Relaxed structures: Bi(0001) on TaN(001) (rock salt structure)

The metal film is strained to fit the substrate, and the learned potential PET-MAD placed it. DFT then relaxed the substrate's upper half and the film's two nearest planes, with the rest of the film rigid.

The substrate's slab alone (44 N and 44 Ta atoms), relaxed in r2SCAN+rVV10:
88
Lattice="3.1021 3.1021 0 -18.6127 15.5106 0 0 0 30.6227" pbc="T T F"
N -1.56 1.561 5.5
N 1.542 1.561 5.5
N -4.662 4.663 5.5
N -1.56 4.663 5.5
N -7.764 7.765 5.5
N -4.662 7.765 5.5
N -10.866 10.867 5.5
N -7.764 10.867 5.5
N -13.968 13.969 5.5
N -10.866 13.969 5.5
N -13.968 17.071 5.5
Ta -0.009 0.008 5.83
Ta -3.111 3.111 5.83
Ta -0.009 3.111 5.83
Ta -6.213 6.213 5.83
Ta -3.111 6.213 5.83
Ta -9.315 9.315 5.83
Ta -6.213 9.315 5.83
Ta -12.417 12.417 5.83
Ta -9.315 12.417 5.83
Ta -15.52 15.519 5.83
Ta -12.417 15.519 5.83
N 0 0 7.877
Ta -1.551 1.551 7.877
Ta 1.551 1.551 7.877
N -3.102 3.102 7.877
N 0 3.102 7.877
Ta -4.653 4.653 7.877
Ta -1.551 4.653 7.877
N -6.204 6.204 7.877
N -3.102 6.204 7.877
Ta -7.755 7.755 7.877
Ta -4.653 7.755 7.877
N -9.306 9.306 7.877
N -6.204 9.306 7.877
Ta -10.857 10.857 7.877
Ta -7.755 10.857 7.877
N -12.408 12.408 7.877
N -9.306 12.408 7.877
Ta -13.959 13.96 7.877
Ta -10.857 13.96 7.877
N -15.511 15.511 7.877
N -12.408 15.511 7.877
Ta -13.959 17.062 7.877
N -1.336 4.711 10.045
N -4.479 7.71 10.047
N -10.921 11.032 10.045
N -13.909 14.19 10.05
N -1.628 1.543 10.064
N 1.739 1.753 10.052
N -4.802 4.642 10.059
Ta -6.226 6.331 10.145
N -7.971 7.738 10.056
N -7.806 10.626 10.052
Ta -9.189 12.384 10.146
N -10.884 13.818 10.057
N -13.977 17.018 10.065
Ta 0.145 0.181 10.164
Ta 0.009 3.014 10.181
Ta -3.043 3.273 10.159
Ta -3.084 6.037 10.164
Ta -6.218 9.117 10.156
Ta -9.533 9.282 10.153
Ta -12.594 12.435 10.16
Ta -15.6 15.536 10.186
Ta -12.246 15.588 10.163
Ta -1.544 1.635 12.146
Ta -1.527 4.619 12.134
Ta -4.635 4.66 12.136
Ta -7.738 7.675 12.126
Ta -4.711 7.756 12.125
Ta -10.892 10.833 12.123
Ta -7.839 10.888 12.129
Ta -14.008 13.999 12.136
Ta -10.827 13.967 12.133
Ta -17.033 17.048 12.145
Ta -13.901 17.088 12.147
N 0.007 0.026 12.422
N -3.095 6.208 12.422
N -9.331 9.249 12.409
N -6.285 9.301 12.431
N -12.422 12.445 12.42
N -3.124 3.112 12.476
N 0.069 3.128 12.455
N -6.206 6.148 12.46
N -9.361 12.399 12.484
N -12.398 15.497 12.457
N -15.482 15.566 12.494

The substrate's slab alone (44 N and 44 Ta atoms), relaxed in r2SCAN+rVV10:
88
Lattice="3.1021 3.1021 0 -18.6127 15.5106 0 0 0 30.6227" pbc="T T F"
N -1.56 1.561 5.5
N 1.542 1.561 5.5
N -4.662 4.663 5.5
N -1.56 4.663 5.5
N -7.764 7.765 5.5
N -4.662 7.765 5.5
N -10.866 10.867 5.5
N -7.764 10.867 5.5
N -13.968 13.969 5.5
N -10.866 13.969 5.5
N -13.968 17.071 5.5
Ta -0.009 0.008 5.83
Ta -3.111 3.111 5.83
Ta -0.009 3.111 5.83
Ta -6.213 6.213 5.83
Ta -3.111 6.213 5.83
Ta -9.315 9.315 5.83
Ta -6.213 9.315 5.83
Ta -12.417 12.417 5.83
Ta -9.315 12.417 5.83
Ta -15.52 15.519 5.83
Ta -12.417 15.519 5.83
N 0 0 7.877
Ta -1.551 1.551 7.877
Ta 1.551 1.551 7.877
N -3.102 3.102 7.877
N 0 3.102 7.877
Ta -4.653 4.653 7.877
Ta -1.551 4.653 7.877
N -6.204 6.204 7.877
N -3.102 6.204 7.877
Ta -7.755 7.755 7.877
Ta -4.653 7.755 7.877
N -9.306 9.306 7.877
N -6.204 9.306 7.877
Ta -10.857 10.857 7.877
Ta -7.755 10.857 7.877
N -12.408 12.408 7.877
N -9.306 12.408 7.877
Ta -13.959 13.96 7.877
Ta -10.857 13.96 7.877
N -15.511 15.511 7.877
N -12.408 15.511 7.877
Ta -13.959 17.062 7.877
N -1.556 1.554 10.058
N 1.546 1.554 10.058
N -4.658 4.656 10.058
N -1.556 4.656 10.058
N -7.76 7.758 10.058
N -4.658 7.758 10.058
N -10.862 10.86 10.058
N -7.76 10.86 10.058
N -13.964 13.963 10.058
N -10.862 13.962 10.058
N -13.964 17.064 10.058
Ta -3.106 3.105 10.213
Ta -0.004 3.105 10.213
Ta 3.098 3.105 10.213
Ta -6.208 6.207 10.213
Ta -3.106 6.207 10.213
Ta -9.311 9.309 10.213
Ta -6.209 9.309 10.213
Ta -12.413 12.411 10.213
Ta -9.311 12.411 10.213
Ta -15.515 15.513 10.213
Ta -12.413 15.513 10.213
Ta -1.548 1.551 12.164
Ta 1.553 1.551 12.164
Ta -4.651 4.653 12.164
Ta -1.549 4.654 12.164
Ta -7.753 7.756 12.164
Ta -4.651 7.755 12.164
Ta -10.855 10.858 12.164
Ta -7.753 10.858 12.164
Ta -13.957 13.96 12.164
Ta -10.855 13.96 12.164
Ta -13.957 17.062 12.164
N 0.004 0.001 12.516
N -3.099 3.103 12.516
N 0.003 3.103 12.516
N -6.201 6.205 12.516
N -3.099 6.205 12.516
N -9.303 9.307 12.516
N -6.201 9.307 12.516
N -12.405 12.409 12.516
N -9.303 12.409 12.516
N -15.507 15.512 12.516
N -12.405 15.511 12.516

The strained film alone (36 Bi atoms), relaxed in r2SCAN+rVV10:
36
Lattice="3.1021 3.1021 0 -18.6127 15.5106 0 0 0 30.6227" pbc="T T F"
Bi -1.27 3.815 14.616
Bi -2.821 7.951 14.616
Bi -7.474 8.985 14.616
Bi -9.026 13.122 14.616
Bi -13.679 14.156 14.616
Bi -15.23 18.292 14.616
Bi 0.812 2.183 16.227
Bi -3.841 3.217 16.227
Bi -5.392 7.353 16.227
Bi -10.045 8.387 16.227
Bi -11.596 12.523 16.227
Bi -16.25 13.557 16.227
Bi -1.758 1.713 18.74
Bi -3.309 5.85 18.74
Bi -7.963 6.884 18.74
Bi -9.514 11.02 18.74
Bi -14.167 12.054 18.74
Bi -15.718 16.19 18.74
Bi -1.241 4.126 20.353
Bi -5.894 5.16 20.353
Bi -7.445 9.296 20.353
Bi -12.099 10.33 20.353
Bi -13.65 14.466 20.353
Bi -18.303 15.5 20.353
Bi 0.827 2.403 22.751
Bi -3.826 3.437 22.751
Bi -5.377 7.573 22.751
Bi -10.031 8.607 22.751
Bi -11.582 12.743 22.751
Bi -16.235 13.777 22.751
Bi -1.758 1.713 24.364
Bi -3.309 5.85 24.364
Bi -7.963 6.884 24.364
Bi -9.514 11.02 24.364
Bi -14.167 12.054 24.364
Bi -15.718 16.19 24.364
